Relaxed surfaces of Ga4TaAl2Mn (P4/nmm)

Miller indices refer to the conventional cell with roughly a = 3.8 Å, c = 17.4 Å. A slab's termination, or an adsorbate's site, needn't be the most stable one. Unless it was free, the lattice is the bulk crystal's, which may come from another functional.

A (001) slab (8 Al, 16 Ga, 4 Mn and 4 Ta atoms), relaxed in RPBE:
32
Lattice="3.923 0 0 0 3.923 0 0 0 48.0504" pbc="T T F"
Ga 0 0 7.707
Ga 1.961 1.961 7.707
Mn 1.961 0 9.231
Al 0 0 10.762
Al 1.961 1.961 10.762
Ga 0 1.961 12.792
Ta 1.961 0 12.903
Ga 0 0 15.109
Ga 1.961 1.961 15.109
Ta 0 1.961 17.283
Ga 1.961 0 17.455
Al 0 0 19.464
Al 1.961 1.961 19.464
Mn 0 1.961 21.04
Ga 0 0 22.702
Ga 1.961 1.961 22.702
Ga 0 0 25.349
Ga 1.961 1.961 25.349
Mn 1.961 0 27.01
Al 0 0 28.586
Al 1.961 1.961 28.586
Ga 0 1.961 30.595
Ta 1.961 0 30.767
Ga 0 0 32.942
Ga 1.961 1.961 32.942
Ta 0 1.961 35.147
Ga 1.961 0 35.258
Al 0 0 37.288
Al 1.961 1.961 37.288
Mn 0 1.961 38.819
Ga 0 0 40.342
Ga 1.961 1.961 40.342

A (001) slab with H added as an adsorbate (32 Al, 64 Ga, 1 H, 16 Mn and 16 Ta atoms, net moment 0.5 μB), relaxed in RPBE with the first 64 atoms held:
129
Lattice="7.846 0 0 0 7.846 0 0 0 48.0504" pbc="T T F"
Ga 0 0 6.457
Ga 3.923 0 6.457
Ga 1.961 1.961 6.457
Ga 5.884 1.961 6.457
Ga 0 3.923 6.457
Ga 3.923 3.923 6.457
Ga 1.961 5.884 6.457
Ga 5.884 5.884 6.457
Mn 1.961 0 7.981
Mn 5.884 0 7.981
Mn 1.961 3.923 7.981
Mn 5.884 3.923 7.981
Al 0 0 9.512
Al 3.923 0 9.512
Al 1.961 1.961 9.512
Al 5.884 1.961 9.512
Al 0 3.923 9.512
Al 3.923 3.923 9.512
Al 1.961 5.884 9.512
Al 5.884 5.884 9.512
Ga 0 1.961 11.542
Ga 3.923 1.961 11.542
Ga 0 5.884 11.542
Ga 3.923 5.884 11.542
Ta 1.961 0 11.653
Ta 5.884 0 11.653
Ta 1.961 3.923 11.653
Ta 5.884 3.923 11.653
Ga 0 0 13.859
Ga 3.923 0 13.859
Ga 1.961 1.961 13.859
Ga 5.884 1.961 13.859
Ga 0 3.923 13.859
Ga 3.923 3.923 13.859
Ga 1.961 5.884 13.859
Ga 5.884 5.884 13.859
Ta 0 1.961 16.033
Ta 3.923 1.961 16.033
Ta 0 5.884 16.033
Ta 3.923 5.884 16.033
Ga 1.961 0 16.205
Ga 5.884 0 16.205
Ga 1.961 3.923 16.205
Ga 5.884 3.923 16.205
Al 0 0 18.214
Al 3.923 0 18.214
Al 1.961 1.961 18.214
Al 5.884 1.961 18.214
Al 0 3.923 18.214
Al 3.923 3.923 18.214
Al 1.961 5.884 18.214
Al 5.884 5.884 18.214
Mn 0 1.961 19.79
Mn 3.923 1.961 19.79
Mn 0 5.884 19.79
Mn 3.923 5.884 19.79
Ga 0 0 21.452
Ga 3.923 0 21.452
Ga 1.961 1.961 21.452
Ga 5.884 1.961 21.452
Ga 0 3.923 21.452
Ga 3.923 3.923 21.452
Ga 1.961 5.884 21.452
Ga 5.884 5.884 21.452
Ga 0.003 0.003 24.109
Ga 3.92 0.003 24.109
Ga 1.961 1.961 24.116
Ga 5.884 1.961 24.11
Ga 0.003 3.92 24.109
Ga 3.92 3.92 24.109
Ga 1.961 5.884 24.11
Ga 5.884 5.884 24.103
Mn 1.961 3.927 25.772
Mn 5.884 3.928 25.766
Mn 1.961 7.842 25.772
Mn 5.884 7.841 25.766
Al 1.961 1.961 27.348
Al 5.884 1.961 27.348
Al 3.925 0 27.352
Al 7.844 0 27.352
Al 3.925 3.923 27.352
Al 7.844 3.923 27.352
Al 1.961 5.884 27.356
Al 5.884 5.884 27.358
Ga 3.924 1.961 29.362
Ga 7.845 1.961 29.362
Ga 3.925 5.884 29.373
Ga 7.843 5.884 29.373
Ta 5.884 0 29.53
Ta 1.961 3.925 29.52
Ta 5.884 3.923 29.53
Ta 1.961 7.844 29.52
Ga 1.961 1.961 31.68
Ga 5.884 1.961 31.715
Ga 3.932 3.924 31.708
Ga 7.837 3.924 31.708
Ga 1.961 5.884 31.694
Ga 5.884 5.884 31.736
Ga 3.932 7.845 31.708
Ga 7.837 7.845 31.708
Ta 3.941 1.961 33.881
Ta 7.828 1.961 33.881
Ta 3.94 5.884 33.912
Ta 7.828 5.884 33.912
Ga 1.961 3.924 33.956
Ga 1.961 7.845 33.956
Ga 5.884 0.01 34.138
Ga 5.884 3.912 34.138
Al 1.961 1.961 35.891
Al 1.961 5.884 35.931
Al 0.009 0.03 36.082
Al 3.914 0.03 36.082
Al 0.009 3.893 36.082
Al 3.914 3.893 36.082
Al 5.884 1.961 36.229
Al 5.884 5.884 36.152
Mn 0.149 5.884 37.601
Mn 3.774 5.884 37.601
Mn 0.292 1.961 37.726
Mn 3.631 1.961 37.726
Ga 5.884 1.961 38.88
Ga 5.884 5.884 38.935
Ga 3.966 3.945 39.135
Ga 7.803 3.945 39.135
Ga 3.966 7.824 39.135
Ga 7.803 7.824 39.135
Ga 1.961 5.884 39.353
Ga 1.961 1.961 39.695
H 1.961 1.961 41.273

A (001) slab (32 Al, 64 Ga, 16 Mn and 16 Ta atoms, net moment 0.5 μB), relaxed in RPBE with the first 64 atoms held:
128
Lattice="7.846 0 0 0 7.846 0 0 0 48.0504" pbc="T T F"
Ga 0 0 6.457
Ga 3.923 0 6.457
Ga 1.961 1.961 6.457
Ga 5.884 1.961 6.457
Ga 0 3.923 6.457
Ga 3.923 3.923 6.457
Ga 1.961 5.884 6.457
Ga 5.884 5.884 6.457
Mn 1.961 0 7.981
Mn 5.884 0 7.981
Mn 1.961 3.923 7.981
Mn 5.884 3.923 7.981
Al 0 0 9.512
Al 3.923 0 9.512
Al 1.961 1.961 9.512
Al 5.884 1.961 9.512
Al 0 3.923 9.512
Al 3.923 3.923 9.512
Al 1.961 5.884 9.512
Al 5.884 5.884 9.512
Ga 0 1.961 11.542
Ga 3.923 1.961 11.542
Ga 0 5.884 11.542
Ga 3.923 5.884 11.542
Ta 1.961 0 11.653
Ta 5.884 0 11.653
Ta 1.961 3.923 11.653
Ta 5.884 3.923 11.653
Ga 0 0 13.859
Ga 3.923 0 13.859
Ga 1.961 1.961 13.859
Ga 5.884 1.961 13.859
Ga 0 3.923 13.859
Ga 3.923 3.923 13.859
Ga 1.961 5.884 13.859
Ga 5.884 5.884 13.859
Ta 0 1.961 16.033
Ta 3.923 1.961 16.033
Ta 0 5.884 16.033
Ta 3.923 5.884 16.033
Ga 1.961 0 16.205
Ga 5.884 0 16.205
Ga 1.961 3.923 16.205
Ga 5.884 3.923 16.205
Al 0 0 18.214
Al 3.923 0 18.214
Al 1.961 1.961 18.214
Al 5.884 1.961 18.214
Al 0 3.923 18.214
Al 3.923 3.923 18.214
Al 1.961 5.884 18.214
Al 5.884 5.884 18.214
Mn 0 1.961 19.79
Mn 3.923 1.961 19.79
Mn 0 5.884 19.79
Mn 3.923 5.884 19.79
Ga 0 0 21.452
Ga 3.923 0 21.452
Ga 1.961 1.961 21.452
Ga 5.884 1.961 21.452
Ga 0 3.923 21.452
Ga 3.923 3.923 21.452
Ga 1.961 5.884 21.452
Ga 5.884 5.884 21.452
Ga 0.002 0.001 24.11
Ga 3.921 0.001 24.11
Ga 1.961 1.961 24.114
Ga 5.884 1.961 24.11
Ga 0.002 3.922 24.11
Ga 3.921 3.922 24.11
Ga 1.961 5.884 24.11
Ga 5.884 5.884 24.105
Mn 1.961 3.926 25.773
Mn 5.884 3.926 25.769
Mn 1.961 7.843 25.773
Mn 5.884 7.843 25.769
Al 3.924 0 27.356
Al 7.845 0 27.356
Al 1.961 1.961 27.353
Al 5.884 1.961 27.353
Al 3.924 3.923 27.356
Al 7.845 3.923 27.356
Al 1.961 5.884 27.358
Al 5.884 5.884 27.359
Ga 3.924 1.961 29.369
Ga 7.845 1.961 29.369
Ga 3.924 5.884 29.372
Ga 7.845 5.884 29.372
Ta 1.961 0.001 29.527
Ta 5.884 0.001 29.535
Ta 1.961 3.922 29.527
Ta 5.884 3.922 29.535
Ga 3.928 0 31.712
Ga 7.841 0 31.712
Ga 1.961 1.961 31.699
Ga 5.884 1.961 31.723
Ga 3.928 3.923 31.712
Ga 7.841 3.923 31.712
Ga 1.961 5.884 31.698
Ga 5.884 5.884 31.723
Ta 3.935 1.961 33.908
Ta 7.834 1.961 33.908
Ta 3.935 5.884 33.909
Ta 7.833 5.884 33.909
Ga 1.961 0 33.984
Ga 1.961 3.923 33.984
Ga 5.884 0 34.087
Ga 5.884 3.923 34.087
Al 1.961 1.961 35.967
Al 1.961 5.884 35.967
Al 0.003 0 36.065
Al 3.92 0 36.065
Al 5.884 1.961 36.144
Al 0.003 3.923 36.065
Al 3.92 3.923 36.065
Al 5.884 5.884 36.144
Mn 0.121 1.961 37.616
Mn 3.802 1.961 37.616
Mn 0.121 5.884 37.616
Mn 3.802 5.884 37.616
Ga 5.884 1.961 38.98
Ga 5.884 5.884 38.981
Ga 3.931 0 39.146
Ga 7.838 0 39.146
Ga 3.931 3.923 39.146
Ga 7.838 3.923 39.146
Ga 1.961 1.961 39.33
Ga 1.961 5.884 39.331
